Relaxed surfaces of VTi2N3 (C2/m)

Miller indices refer to the conventional cell with roughly a = 5.1 Å, b = 8.9 Å, c = 5.1 Å, beta = 109.5°. A slab's termination, or an adsorbate's site, needn't be the most stable one. Unless it was free, the lattice is the bulk crystal's, which may come from another functional.

A (131) slab (36 N, 24 Ti and 12 V atoms), relaxed in r2SCAN:
72
Lattice="6.6624 0 0 2.593 8.0121 0 0 0 25.2712" pbc="T T F"
N 5.649 0.329 7.317
N 4.303 2.996 7.314
N 2.937 5.667 7.343
N 1.656 1.67 7.351
N 6.974 4.331 7.358
N 5.615 7.01 7.378
Ti 3.666 1.007 7.503
Ti 6.306 2.329 7.507
Ti 2.318 3.681 7.491
V 4.944 4.981 7.533
Ti 7.618 6.339 7.484
V 3.566 7.664 7.514
N 7.61 6.33 9.45
V 5.694 0.29 9.489
N 3.677 1.005 9.469
Ti 1.648 1.641 9.495
N 6.297 2.329 9.46
V 4.292 3.036 9.479
N 2.287 3.67 9.456
Ti 6.934 4.354 9.528
N 4.959 5.016 9.513
Ti 2.981 5.685 9.503
Ti 5.597 7.003 9.486
N 3.619 7.673 9.516
N 5.671 0.346 11.603
Ti 3.651 1.018 11.589
N 1.653 1.658 11.594
Ti 6.34 2.328 11.553
N 4.342 3.002 11.603
V 2.338 3.634 11.592
N 6.979 4.34 11.611
Ti 4.956 5.003 11.576
N 2.952 5.671 11.607
V 7.593 6.371 11.576
N 5.589 7.015 11.592
Ti 3.6 7.679 11.608
Ti 5.678 0.342 13.703
N 3.655 1.004 13.668
V 1.634 1.711 13.687
N 6.293 2.343 13.676
Ti 4.294 3.017 13.726
N 2.319 3.687 13.685
Ti 6.983 4.326 13.69
N 4.964 4.998 13.676
Ti 2.965 5.678 13.671
N 7.638 6.342 13.687
V 5.634 6.986 13.703
N 3.612 7.686 13.672
N 5.675 0.329 15.766
Ti 3.7 0.991 15.751
N 1.685 1.675 15.823
V 6.342 2.308 15.8
N 4.337 3.016 15.819
Ti 2.324 3.704 15.784
N 6.957 4.34 15.81
V 4.941 5.055 15.79
N 2.946 5.684 15.763
Ti 7.63 6.354 15.793
N 5.617 7.027 15.829
Ti 3.584 7.672 15.777
V 5.691 0.364 17.746
Ti 1.654 1.664 17.788
Ti 4.328 3.016 17.772
Ti 6.969 4.338 17.776
V 2.998 5.693 17.765
Ti 5.609 7.018 17.795
N 3.661 1.014 17.921
N 2.316 3.675 17.928
N 7.612 6.347 17.901
N 3.628 7.69 17.936
N 6.332 2.349 17.964
N 4.985 5.016 17.962

A (10-1) slab (60 N, 40 Ti and 20 V atoms), relaxed in r2SCAN:
120
Lattice="5.9665 0 0 -0.0979 17.8612 0 0 0 23.1752" pbc="T T F"
N -0.006 1.494 7.343
N 2.957 1.493 7.337
N -0.022 4.471 7.343
N 2.903 4.499 7.334
N -0.026 7.469 7.293
N -0.055 10.425 7.343
N 2.908 10.423 7.337
N -0.071 13.402 7.343
N 2.854 13.429 7.334
N -0.075 16.4 7.293
N 2.93 7.474 7.365
N 2.882 16.405 7.365
Ti 4.493 0.036 7.497
Ti 1.444 2.961 7.483
V 4.398 3.071 7.522
Ti 1.442 5.932 7.482
V 4.455 5.992 7.504
Ti 1.44 8.916 7.502
Ti 4.444 8.966 7.497
Ti 1.395 11.891 7.483
V 4.349 12.002 7.522
Ti 1.393 14.863 7.482
V 4.406 14.923 7.504
Ti 1.392 17.846 7.502
V 5.885 7.454 9.432
V 5.836 16.384 9.432
N 4.461 0.011 9.47
V 0.033 1.471 9.521
Ti 2.999 1.534 9.472
N 1.482 2.982 9.453
N 4.484 2.961 9.491
Ti 2.984 4.468 9.482
Ti 5.928 4.466 9.496
N 4.444 5.946 9.511
N 1.447 5.959 9.472
Ti 2.948 7.389 9.501
N 1.469 8.914 9.472
N 4.412 8.942 9.47
V -0.015 10.401 9.521
Ti 2.95 10.465 9.472
N 1.433 11.912 9.453
N 4.435 11.892 9.491
Ti 2.935 13.398 9.482
Ti 5.879 13.396 9.496
N 1.398 14.89 9.472
N 4.395 14.877 9.511
Ti 2.899 16.319 9.501
N 1.42 17.845 9.472
N 2.977 1.466 11.604
N 5.956 1.463 11.597
Ti 4.453 2.943 11.555
V 1.463 2.95 11.558
N 2.978 4.439 11.572
N -0.022 4.463 11.603
V 1.493 5.952 11.617
Ti 4.47 5.959 11.62
N -0.021 7.436 11.571
N 2.967 7.439 11.578
Ti 1.454 8.916 11.588
Ti 4.437 8.916 11.588
N 2.928 10.397 11.604
N 5.907 10.394 11.597
V 1.414 11.881 11.558
Ti 4.404 11.874 11.555
N -0.071 13.394 11.603
N 2.929 13.369 11.572
V 1.444 14.883 11.617
Ti 4.421 14.89 11.62
N -0.07 16.366 11.571
N 2.918 16.37 11.578
Ti 1.405 17.847 11.588
Ti 4.388 17.847 11.588
V 3.038 1.448 13.743
Ti 0.009 1.513 13.674
N 1.509 2.943 13.703
N 4.479 2.956 13.665
Ti 2.995 4.436 13.679
Ti 5.939 4.434 13.693
N 1.474 5.92 13.722
N 4.439 5.941 13.685
V 2.923 7.431 13.654
Ti 5.924 7.368 13.703
N 1.439 8.919 13.704
N 4.462 8.891 13.705
Ti -0.04 10.444 13.674
V 2.989 10.379 13.743
N 1.46 11.873 13.703
N 4.43 11.886 13.665
Ti 2.946 13.367 13.679
Ti 5.89 13.365 13.693
N 1.425 14.851 13.722
N 4.39 14.871 13.685
Ti 5.875 16.298 13.703
V 2.874 16.362 13.654
N 1.39 17.849 13.704
N 4.413 17.822 13.705
V 4.468 2.91 15.672
Ti 1.515 2.97 15.693
V 4.525 5.831 15.654
Ti 1.512 5.941 15.692
Ti 1.467 8.917 15.673
Ti 4.43 8.867 15.678
V 4.419 11.841 15.672
Ti 1.466 11.901 15.693
V 4.476 14.762 15.654
Ti 1.463 14.872 15.692
Ti 1.418 17.847 15.673
Ti 4.381 17.797 15.678
N 0.026 1.428 15.81
N 0.054 4.404 15.841
N 2.979 4.431 15.832
N -0.001 7.41 15.838
N 2.963 7.408 15.832
N -0.023 10.359 15.81
N 0.005 13.334 15.841
N 2.93 13.361 15.832
N -0.05 16.34 15.838
N 2.914 16.338 15.832
N 2.983 1.433 15.882
N 2.934 10.363 15.882
